Orthorhombic Li2BaSnTe2Se2 from first principles

This crystal was derived from Li2SrSnSe4 (I-42m; itself a constructed crystal) by replacing 50% of the Se by Te in an ordered pattern, then replacing Sr by Ba.

How was it computed?
PBEsol: plane-wave DFT (our DFT code), gave the structure
HSE06: hybrid DFT (our DFT code), at the PBEsol geometry
PET-OMat-S: machine-learned potential, relaxed for itself

Computing times, on virtual CPUs of a shared AMD EPYC server
Method | k-points | One run
PBEsol (our DFT code) | 5×5×5 | 47 s on 1 CPU
r2SCAN (our DFT code) | 5×5×5 | 40 s on 1 CPU
HSE06 (our DFT code) | 3×3×3 | 74 s on 1 CPU
N12-SX (VASP) | 3×3×3 | not given
PET-OMat-S | n/a | under 1 s on 1 CPU
One run is the wall time to compute the 8-atom cell from scratch, at fixed geometry with those k-points, plus any analysis of its bands, orbitals and charges, which differs between methods.

Spin-orbit coupling is left out of the properties listed below, though the crystal holds Te.

What does the calculation predict?
Band gap (eV): PBEsol gives 0.96, HSE06 gives 1.80
Formation energy (eV/atom): PBEsol gives −1.022, PET-OMat-S gives −1.034
Volume per atom (Å³): PBEsol gives 28.97, PET-OMat-S gives 31.11
Bulk modulus (GPa): PBEsol gives 28, PET-OMat-S gives 25
Harmonic-mean electron mass (m_e): PBEsol gives 0.363

In PBEsol the gap is direct; the valence edge is mainly Se p and Te p.

What is known of its stability?
At 0 K, PBEsol finds no imaginary vibration at the zone centre.

Where are the atoms?
data_Li2BaSnTe2Se2
_symmetry_space_group_name_H-M 'Fmm2'
_symmetry_Int_Tables_number 42
_cell_length_a 10.108
_cell_length_b 10.729
_cell_length_c 8.548
_cell_angle_alpha 90
_cell_angle_beta 90
_cell_angle_gamma 90
loop_
_atom_site_label
_atom_site_fract_x
_atom_site_fract_y
_atom_site_fract_z
Li1 0.25 0.25 0.286
Te1 0 0.2904 0.1651
Se1 0.2055 0 0.3109
Ba1 0 0 0.9938
Sn1 0 0 0.4822

Ba has 4 Se at 3.36 to 3.42 and 4 Te at 3.44 to 3.60 Å; Li has 2 Se at 2.73 and 2 Te at 2.76 Å; Sn has 2 Se at 2.54 and 2 Te at 2.74 Å.